Relaxed structures from a DFT study of randomly placed N atoms on C sites in TaC (Fm-3m); 5.8 per 100 lattice sites, or 12% of the C sites

They can include metastable forms, forms that only their symmetry keeps from distorting, and reference structures, such as a clean host or a free molecule. Many lattices were held, and may come from another functional. Learned potentials proposed many of the starting structures, and made any amorphous part.

A periodic cell (92 C, 12 N and 104 Ta atoms), relaxed in PBEsol with the lattice free:
208
Lattice="6.6613 -8.8741 6.663 -11.0812 -6.6451 -0.0071 4.4333 -6.6581 -11.1007" pbc="T T T"
C -4.414 -15.526 -8.879
Ta -4.448 -13.299 -8.878
C -2.21 -13.315 -8.884
C -4.442 -11.089 -8.882
Ta -2.213 -11.097 -8.884
C 0.005 -11.093 -8.881
Ta 2.221 -11.11 -8.898
C -2.215 -8.87 -8.887
Ta -0.008 -8.921 -8.891
C 2.212 -8.871 -8.877
Ta 4.44 -8.891 -8.884
C 4.435 -6.657 -8.875
Ta 2.265 -6.635 -8.879
Ta 0.014 -13.29 -8.85
Ta -2.194 -17.778 -6.657
C 0.01 -17.749 -6.653
N -2.21 -15.558 -6.661
Ta -4.47 -15.512 -6.662
Ta 0.054 -15.54 -6.674
C 2.236 -15.528 -6.67
C -4.429 -13.309 -6.667
Ta -2.223 -13.282 -6.671
C 0.002 -13.319 -6.662
Ta 2.232 -13.312 -6.681
C 4.444 -13.308 -6.667
Ta 6.626 -13.322 -6.685
N -6.644 -11.069 -6.683
Ta -4.388 -11.102 -6.67
C -2.213 -11.093 -6.661
Ta -0.012 -11.092 -6.65
C 2.218 -11.089 -6.662
Ta 4.448 -11.088 -6.656
C 6.671 -11.09 -6.662
C -4.438 -8.879 -6.665
Ta -2.213 -8.878 -6.669
C 0.008 -8.869 -6.662
Ta 2.228 -8.866 -6.679
C 4.434 -8.881 -6.658
C 2.222 -6.653 -6.669
Ta 2.173 -4.444 -6.679
Ta 0.004 -6.653 -6.598
Ta 4.447 -6.692 -6.648
N 0.007 -19.964 -4.451
C -2.204 -17.748 -4.453
C -4.419 -15.523 -4.452
C 0.003 -15.526 -4.453
Ta 6.68 -15.543 -4.481
Ta -4.431 -13.302 -4.457
C -2.213 -13.313 -4.451
C 6.661 -13.323 -4.454
C -4.435 -11.084 -4.455
C -6.644 -8.867 -4.452
Ta -2.205 -6.643 -4.481
Ta 2.217 -6.646 -4.48
C 2.225 -4.437 -4.453
Ta 2.274 -19.96 -4.429
Ta -0.003 -17.695 -4.439
C 2.225 -17.75 -4.443
Ta 4.456 -17.749 -4.448
C 6.67 -17.739 -4.445
Ta -2.208 -15.528 -4.392
Ta 2.219 -15.528 -4.439
C 4.449 -15.531 -4.435
C 8.891 -15.527 -4.436
Ta 0.006 -13.338 -4.449
C 2.232 -13.308 -4.449
Ta 4.461 -13.313 -4.439
Ta 8.829 -13.318 -4.371
Ta -6.647 -11.104 -4.405
Ta -2.22 -11.09 -4.439
C 0.003 -11.095 -4.442
Ta 2.223 -11.094 -4.434
C 4.443 -11.088 -4.437
Ta 6.672 -11.099 -4.447
Ta -4.435 -8.872 -4.445
C -2.219 -8.864 -4.439
Ta 0.001 -8.86 -4.414
C 2.221 -8.869 -4.441
Ta 4.438 -8.858 -4.43
C 4.428 -6.655 -4.437
C -4.423 -6.65 -4.445
C 0.003 -6.648 -4.443
Ta 0.001 -4.431 -4.43
Ta 0.01 -11.071 -2.265
Ta -0.01 -6.652 -2.296
Ta -4.459 -6.644 -2.279
Ta -0.001 -19.959 -2.24
Ta -2.194 -17.753 -2.236
C 0.018 -17.751 -2.224
Ta 2.228 -17.758 -2.223
Ta -4.432 -15.541 -2.237
C -2.207 -15.518 -2.222
Ta 0.029 -15.53 -2.231
C 2.232 -15.52 -2.214
Ta 4.398 -15.529 -2.232
N 6.659 -15.534 -2.208
C -4.435 -13.306 -2.219
Ta -2.227 -13.283 -2.226
C -0.001 -13.295 -2.22
Ta 2.219 -13.281 -2.222
C 4.45 -13.313 -2.22
Ta 6.678 -13.268 -2.233
C 8.879 -13.313 -2.205
C -6.656 -11.089 -2.231
Ta -4.429 -11.074 -2.24
C -2.207 -11.076 -2.218
C 2.214 -11.092 -2.215
Ta 4.426 -11.089 -2.213
C 6.654 -11.097 -2.217
C -8.859 -8.862 -2.225
Ta -6.658 -8.868 -2.217
C -4.427 -8.854 -2.219
Ta -2.202 -8.895 -2.212
C 0.007 -8.857 -2.225
Ta 2.211 -8.921 -2.211
C 4.429 -8.87 -2.215
N 2.196 -6.655 -2.206
Ta 4.477 -6.66 -2.226
C -6.631 -6.649 -2.216
N -2.211 -6.632 -2.205
Ta -2.206 -4.422 -2.219
C 0 -4.445 -2.217
Ta 2.2 -4.395 -2.228
Ta 0.05 -2.228 -2.235
Ta -0.006 -8.852 -0.069
C -2.206 -17.742 -0.007
Ta 0.006 -17.672 -0.012
C -4.428 -15.516 -0.002
Ta -2.204 -15.523 -0.023
C 0.011 -15.515 -0.004
Ta 2.223 -15.522 0.022
C 4.446 -15.535 -0.014
Ta 0.012 -13.362 -0.005
Ta -4.44 -13.293 0.024
C -2.212 -13.291 -0.002
C 2.227 -13.294 0
Ta 4.454 -13.32 0.003
C 6.658 -13.315 -0.004
Ta -6.638 -11.08 -0.021
C -4.429 -11.085 -0.004
Ta -2.25 -11.058 0.002
N 0 -11.076 0.005
Ta 2.254 -11.067 0.007
C 4.443 -11.093 -0.005
Ta 6.655 -11.093 0.011
Ta -8.863 -8.864 0
C -6.633 -8.863 -0.007
Ta -4.401 -8.903 0.001
C -2.202 -8.861 -0.005
C 2.2 -8.868 0.007
Ta 4.419 -8.868 0.004
C 4.423 -6.653 -0.01
C -8.86 -6.645 -0.002
Ta -6.682 -6.647 0.011
N -4.408 -6.644 -0.017
N -0.003 -6.649 -0.025
C 2.216 -4.452 -0.005
C -6.641 -4.436 -0.005
Ta -4.431 -4.387 -0.008
C -2.22 -4.445 -0.012
Ta -0.007 -4.389 -0.009
C -0.005 -2.228 -0.01
Ta 0.011 -0.061 -0.003
Ta -2.201 -6.674 0.067
Ta 2.241 -6.676 0.065
Ta -2.225 -2.208 0.059
Ta -2.191 -17.749 2.212
Ta -4.443 -15.521 2.227
C -2.213 -15.522 2.208
Ta 0.01 -15.494 2.223
C -4.429 -13.304 2.23
Ta -2.199 -13.298 2.214
C 0.012 -13.295 2.212
Ta 2.228 -13.298 2.225
C 4.443 -13.302 2.226
C -6.643 -11.084 2.218
Ta -4.428 -11.087 2.231
C -2.195 -11.077 2.211
C 2.218 -11.083 2.219
Ta 4.423 -11.094 2.179
C 6.655 -11.091 2.226
Ta -6.622 -8.866 2.172
C -4.434 -8.861 2.216
Ta -2.256 -8.868 2.2
N 0.005 -8.878 2.201
Ta 2.268 -8.872 2.229
C 4.445 -8.876 2.23
C -2.2 -6.658 2.226
C 2.213 -6.659 2.229
Ta 4.422 -6.659 2.183
Ta 0.007 -6.61 2.241
C 0.006 -4.44 2.217
Ta 2.229 -4.443 2.223
Ta 0.021 -11.132 2.262
C -4.422 -15.517 4.442
Ta -2.185 -15.537 4.432
Ta -4.371 -13.292 4.398
C -2.205 -13.312 4.444
Ta 0.008 -13.303 4.432
C 2.237 -13.308 4.443
Ta -2.211 -11.085 4.435
C 0.006 -11.08 4.44
Ta 2.196 -11.093 4.432
N 4.455 -11.074 4.447
C 2.219 -8.879 4.435
Ta 0.005 -8.866 4.485
Ta 4.433 -8.853 4.452
N 4.456 -6.667 4.46

A periodic cell (92 C, 12 N and 104 Ta atoms), relaxed in PBEsol with the lattice free:
208
Lattice="-11.0933 0.0002 -6.6526 -4.4399 8.8678 8.8741 4.4407 8.8703 -8.8762" pbc="T T T"
C -6.654 8.867 -13.315
Ta -4.424 8.88 -13.307
Ta -8.833 6.648 -11.078
Ta -4.453 6.646 -11.091
C -6.653 6.657 -11.094
Ta -6.656 8.858 -11.092
C -4.433 8.87 -11.094
Ta -2.211 8.865 -11.092
C 0.003 8.861 -11.093
C -6.666 11.084 -11.099
Ta -4.433 11.091 -11.081
C -6.639 4.421 -8.877
Ta -6.68 6.636 -8.879
Ta -2.205 6.645 -8.881
C -8.894 6.652 -8.879
C -4.44 6.651 -8.869
Ta -8.846 8.863 -8.886
C -6.662 8.866 -8.871
Ta -4.448 8.862 -8.88
C -2.224 8.873 -8.86
Ta 0 8.887 -8.867
C 2.223 8.869 -8.872
C -8.873 11.074 -8.865
Ta -6.651 11.098 -8.881
C -4.438 11.084 -8.863
Ta -2.23 11.088 -8.914
Ta -8.893 13.285 -8.875
C -6.664 13.311 -8.88
Ta -8.817 4.439 -8.847
Ta -8.875 2.213 -6.674
C -6.641 2.218 -6.653
C -8.873 4.433 -6.664
Ta -6.656 4.433 -6.67
C -4.435 4.431 -6.662
Ta -8.885 6.653 -6.67
C -6.651 6.654 -6.653
C -2.213 6.655 -6.655
Ta -0.002 6.66 -6.685
C -8.878 8.868 -6.66
C -4.433 8.873 -6.657
C -0.002 8.863 -6.655
C -6.662 11.084 -6.656
Ta -4.476 11.098 -6.653
C 2.225 11.081 -6.665
C -8.871 13.308 -6.655
Ta -6.631 13.302 -6.654
Ta -2.224 13.349 -6.689
C -11.091 15.518 -6.652
Ta -8.867 15.523 -6.662
Ta -11.089 4.444 -6.629
Ta -2.24 4.455 -6.643
Ta -4.424 6.648 -6.649
C 2.215 6.645 -6.647
Ta -2.213 8.824 -6.634
Ta -11.096 8.873 -6.611
Ta -6.656 8.868 -6.649
Ta 2.21 8.865 -6.643
Ta -8.873 11.086 -6.64
N -2.221 11.093 -6.64
Ta 0.036 11.088 -6.626
C -4.423 13.31 -6.637
C -6.652 15.522 -6.649
Ta -11.083 6.654 -4.455
Ta -0.015 8.93 -4.473
Ta -11.121 11.089 -4.471
Ta -11.1 2.212 -4.445
C -8.877 2.217 -4.438
Ta -6.658 2.217 -4.425
C -4.435 2.215 -4.439
C -11.103 4.435 -4.447
Ta -8.876 4.431 -4.45
C -6.64 4.434 -4.437
Ta -4.39 4.422 -4.436
C -2.215 4.421 -4.441
Ta -0.082 4.533 -4.426
C -8.868 6.65 -4.438
Ta -6.654 6.646 -4.433
Ta -2.241 6.648 -4.431
C -4.439 6.659 -4.437
N 0.016 6.711 -4.445
C 2.21 8.849 -4.437
C -11.092 8.871 -4.432
Ta -8.882 8.865 -4.432
C -6.654 8.865 -4.437
Ta -4.426 8.907 -4.437
C -2.217 8.865 -4.435
Ta -2.185 11.05 -4.426
C -8.878 11.083 -4.43
Ta -6.637 11.09 -4.437
C -4.407 11.087 -4.435
C -0.005 11.076 -4.426
Ta 2.189 11.079 -4.436
Ta -4.48 13.241 -4.42
Ta 0.025 13.249 -4.444
C -11.086 13.3 -4.425
Ta -8.877 13.302 -4.431
C -6.66 13.312 -4.436
N -2.235 13.319 -4.428
Ta -11.09 15.516 -4.433
C -8.872 15.525 -4.44
Ta -6.686 15.524 -4.442
N -4.421 15.506 -4.429
Ta -8.811 11.081 -2.26
C -6.652 2.216 -2.215
Ta -4.427 2.209 -2.228
C -2.196 2.228 -2.226
Ta 0.03 2.167 -2.183
Ta -11.095 4.439 -2.233
C -8.878 4.439 -2.221
Ta -6.663 4.435 -2.197
C -4.44 4.433 -2.211
N 0.021 4.4 -2.238
Ta -2.24 4.467 -2.238
Ta -4.417 6.648 -2.224
Ta -0.001 6.592 -2.219
C -11.104 6.653 -2.221
Ta -8.874 6.658 -2.207
C -6.647 6.651 -2.216
C -2.209 6.654 -2.219
Ta -11.093 8.837 -2.23
Ta -2.243 8.805 -2.242
N -0.003 8.848 -2.218
C -8.874 8.876 -2.212
Ta -6.649 8.863 -2.22
C -4.43 8.874 -2.215
Ta -13.286 11.037 -2.236
N -11.076 11.095 -2.215
C -6.667 11.085 -2.208
Ta -4.506 11.097 -2.218
N -2.23 11.073 -2.22
Ta 0.026 11.142 -2.23
Ta -11.092 13.348 -2.201
C -8.889 13.292 -2.217
Ta -6.656 13.312 -2.217
C -4.425 13.308 -2.217
Ta -2.207 13.341 -2.17
C -0.006 13.318 -2.222
C -6.66 15.524 -2.226
Ta -4.438 15.52 -2.166
C -2.224 15.514 -2.225
Ta -0.003 15.53 -2.224
C -4.446 2.216 0.013
Ta -2.221 2.223 -0.016
C -0.003 2.223 -0.004
Ta -8.875 4.437 0.01
C -6.653 4.432 0.013
Ta -4.435 4.419 0.015
C -2.215 4.434 -0.011
C -13.312 6.65 0.001
Ta -2.209 6.646 -0.005
Ta -11.086 6.657 0.012
C -8.875 6.655 0
Ta -6.661 6.651 0.002
C -4.436 6.65 -0.001
C 0 6.657 -0.021
Ta -8.877 8.845 0.003
Ta -13.303 8.886 0.001
C -11.089 8.877 -0.01
C -6.659 8.873 0.002
Ta -4.435 8.878 0.005
C -2.216 8.87 -0.018
C -13.324 11.103 -0.021
Ta -11.164 11.084 0.035
N -8.891 11.086 -0.007
Ta -6.621 11.097 0.022
C -4.428 11.087 -0.003
Ta -2.215 11.09 0.046
C 0.002 11.075 -0.019
Ta -8.888 13.338 -0.012
C -6.665 13.302 0.012
Ta -4.445 13.294 -0.034
C -2.226 13.304 0.003
Ta -0.011 13.289 -0.002
C -4.434 15.521 0.012
Ta -2.221 15.517 0.001
C -4.453 4.442 2.222
Ta -2.237 4.424 2.221
C -6.662 6.648 2.228
Ta -8.882 6.651 2.184
Ta -4.441 6.675 2.223
C -2.218 6.652 2.213
C -13.311 8.864 2.223
Ta -11.09 8.871 2.213
C -8.877 8.867 2.22
Ta -6.667 8.857 2.222
C -4.435 8.872 2.221
Ta -2.209 8.879 2.217
Ta -4.444 11.033 2.191
Ta -8.85 11.082 2.248
C -6.643 11.094 2.221
C -2.238 11.097 2.225
N -4.419 13.287 2.246
Ta -2.164 13.301 2.175
C -2.222 4.448 4.436
C -4.444 6.634 4.438
Ta -6.605 6.717 4.441
Ta -2.247 6.688 4.437
C -11.086 8.863 4.437
Ta -8.871 8.9 4.434
C -6.656 8.874 4.437
Ta -4.444 8.857 4.44
C -2.221 8.878 4.435
Ta -6.675 11.063 4.433
N -4.407 11.153 4.434
N -2.273 13.279 4.425
Ta -6.664 8.854 6.65
C -4.438 8.869 6.652
Ta -4.437 8.872 8.864

A periodic cell (92 C, 12 N and 104 Ta atoms), relaxed in PBEsol with the lattice free:
208
Lattice="0.0001 -8.8665 8.8662 -4.4395 8.8753 8.875 -13.3192 -2.219 -2.2189" pbc="T T T"
Ta -13.295 -4.393 -0.003
C -13.314 -2.2 -0.002
Ta -11.092 -2.209 -0.006
C -8.874 -2.219 -0.009
Ta -6.655 -2.224 0.013
Ta -8.912 -0.07 0.014
Ta -13.307 0.023 0.037
Ta -4.381 -0.02 0.034
Ta -13.307 -6.655 2.249
C -13.319 -4.438 2.213
Ta -11.092 -4.426 2.219
C -8.865 -4.439 2.214
Ta -6.64 -4.435 2.249
Ta -13.322 -2.222 2.225
C -11.104 -2.212 2.224
Ta -8.883 -2.21 2.208
C -6.66 -2.219 2.207
Ta -4.434 -2.223 2.206
C -2.203 -2.224 2.218
C -13.309 0.009 2.22
Ta -11.082 -0.031 2.199
C -8.878 0.013 2.213
C -4.447 0 2.212
Ta -2.221 -0.008 2.208
C -2.219 2.214 2.213
Ta -6.674 -0.003 2.257
Ta -8.83 2.226 2.258
C -13.321 -6.656 4.444
Ta -11.109 -6.654 4.444
Ta -6.642 -6.652 4.439
C -8.879 -6.648 4.433
Ta -13.337 -4.44 4.431
C -11.107 -4.427 4.437
Ta -8.88 -4.428 4.442
C -6.657 -4.425 4.436
Ta -4.433 -4.439 4.433
C -2.208 -4.433 4.428
C -13.319 -2.218 4.436
Ta -11.078 -2.204 4.446
C -8.865 -2.215 4.442
Ta -6.657 -2.2 4.379
C -4.446 -2.218 4.437
Ta -2.227 -2.217 4.429
C -15.534 0.007 4.433
Ta -13.342 0.008 4.433
C -11.107 0.009 4.426
Ta -8.876 0.005 4.431
C -6.654 0.001 4.442
Ta -4.433 0.003 4.428
C -2.217 0.001 4.434
C -13.311 2.221 4.427
C -8.878 2.217 4.435
Ta -6.671 2.206 4.395
C -4.446 2.22 4.44
Ta -2.22 2.216 4.422
C -15.544 4.437 4.438
C -11.098 4.433 4.435
Ta -8.865 4.43 4.437
C -6.65 4.429 4.441
C -2.221 4.436 4.443
Ta -15.536 2.221 4.457
Ta -11.087 2.214 4.47
Ta -4.431 4.432 4.455
N -13.317 -8.869 6.642
Ta -6.737 -8.849 6.609
Ta -8.876 -6.631 6.597
Ta -4.436 -6.609 6.647
Ta -11.093 -4.442 6.625
C -4.443 -4.421 6.649
Ta -2.218 -4.447 6.647
Ta -13.303 -2.214 6.622
N -6.66 -2.209 6.645
Ta -6.657 0.012 6.642
C -4.453 -0.008 6.645
Ta -13.322 2.212 6.63
Ta -8.924 2.229 6.641
Ta -11.102 4.449 6.598
Ta -13.313 6.642 6.645
Ta -11.028 -8.855 6.666
C -8.88 -8.861 6.655
C -11.095 -6.65 6.651
C -6.66 -6.66 6.661
C -2.224 -6.666 6.652
Ta -13.316 -6.606 6.663
Ta -6.669 -4.482 6.651
C -13.31 -4.423 6.658
C -8.879 -4.423 6.656
C -15.526 -2.218 6.657
C -11.11 -2.224 6.657
Ta -8.936 -2.212 6.67
Ta -4.384 -2.218 6.656
C -2.215 -2.215 6.652
Ta -15.546 0.005 6.665
C -13.316 0.001 6.652
Ta -11.088 0 6.66
C -8.865 0.005 6.651
Ta -2.243 0.014 6.664
C -15.542 2.223 6.662
C -11.112 2.226 6.655
N -6.652 2.218 6.652
Ta -4.381 2.198 6.659
Ta -15.529 4.434 6.667
C -13.311 4.429 6.662
C -8.887 4.428 6.656
C -4.447 4.429 6.652
Ta -6.673 4.481 6.663
Ta -8.879 6.607 6.666
C -11.091 6.672 6.672
Ta -4.443 6.661 6.664
Ta -11.168 -6.67 8.821
Ta -4.445 4.445 8.827
C -11.099 -8.856 8.865
N -6.652 -8.864 8.859
C -2.221 -8.861 8.863
C -13.318 -6.658 8.866
N -8.899 -6.664 8.871
C -4.449 -6.667 8.863
Ta -6.612 -6.601 8.871
Ta -2.28 -6.646 8.869
Ta -13.348 -4.49 8.874
C -15.529 -4.415 8.869
N -11.096 -4.421 8.888
Ta -8.835 -4.412 8.861
C -6.66 -4.425 8.863
Ta -4.462 -4.436 8.865
C -2.224 -4.437 8.863
Ta -15.584 -2.185 8.867
N -13.31 -2.219 8.876
C -8.873 -2.218 8.87
Ta -6.674 -2.23 8.914
C -4.447 -2.211 8.866
Ta -2.216 -2.215 8.878
Ta -11.05 -2.144 8.856
C -15.537 0.007 8.873
Ta -13.348 0.018 8.863
C -11.115 0.004 8.877
Ta -8.876 -0.002 8.879
C -6.657 -0.005 8.859
Ta -4.439 0.016 8.854
Ta -15.53 2.198 8.864
N -13.308 2.241 8.881
Ta -11.047 2.151 8.857
C -8.879 2.227 8.865
Ta -6.676 2.213 8.914
C -4.455 2.231 8.875
C -15.545 4.43 8.879
N -11.115 4.429 8.867
Ta -8.832 4.449 8.867
C -6.649 4.433 8.875
Ta -13.379 4.51 8.878
C -4.441 6.65 8.88
C -8.892 6.658 8.869
Ta -6.671 6.659 8.873
Ta -4.471 8.828 8.877
C -6.658 -6.655 11.074
Ta -13.356 -6.632 11.073
N -11.083 -6.64 11.068
Ta -4.461 -6.643 11.084
Ta -15.522 -4.428 11.076
C -13.308 -4.421 11.081
Ta -11.106 -4.39 11.146
C -8.898 -4.438 11.078
Ta -6.675 -4.44 11.075
C -4.429 -4.426 11.094
Ta -2.178 -4.432 11.077
C -15.535 -2.21 11.083
Ta -13.32 -2.214 11.13
C -11.105 -2.214 11.079
Ta -8.886 -2.226 11.075
C -6.651 -2.213 11.091
Ta -4.418 -2.213 11.079
Ta -15.533 0.012 11.079
C -13.321 0.004 11.079
Ta -11.106 -0.001 11.096
C -8.875 0.002 11.095
Ta -6.643 0.017 11.081
C -4.439 0 11.087
C -15.539 2.231 11.085
Ta -13.332 2.221 11.145
C -11.113 2.226 11.077
Ta -8.887 2.227 11.086
C -6.647 2.231 11.089
Ta -4.412 2.188 11.102
C -8.882 4.439 11.088
Ta -6.714 4.443 11.088
N -4.435 4.445 11.092
Ta -13.329 -4.43 13.298
Ta -15.56 -2.21 13.305
C -13.325 -2.21 13.306
Ta -11.089 -2.217 13.319
C -8.88 -2.208 13.307
Ta -6.669 -2.212 13.296
C -4.438 -2.213 13.305
C -15.552 0.004 13.313
Ta -13.324 0.009 13.296
C -11.094 0.004 13.307
Ta -8.871 0.009 13.269
C -6.663 0.004 13.31
Ta -4.443 0.015 13.313
C -8.879 2.218 13.309
Ta -6.672 2.226 13.297
C -4.443 2.229 13.301
C -15.555 -2.2 15.52
C -6.662 -2.213 15.516
N -8.898 0.005 15.528
Ta -6.621 -0.013 15.53
C -4.441 0.014 15.528
Ta -4.453 2.23 15.475
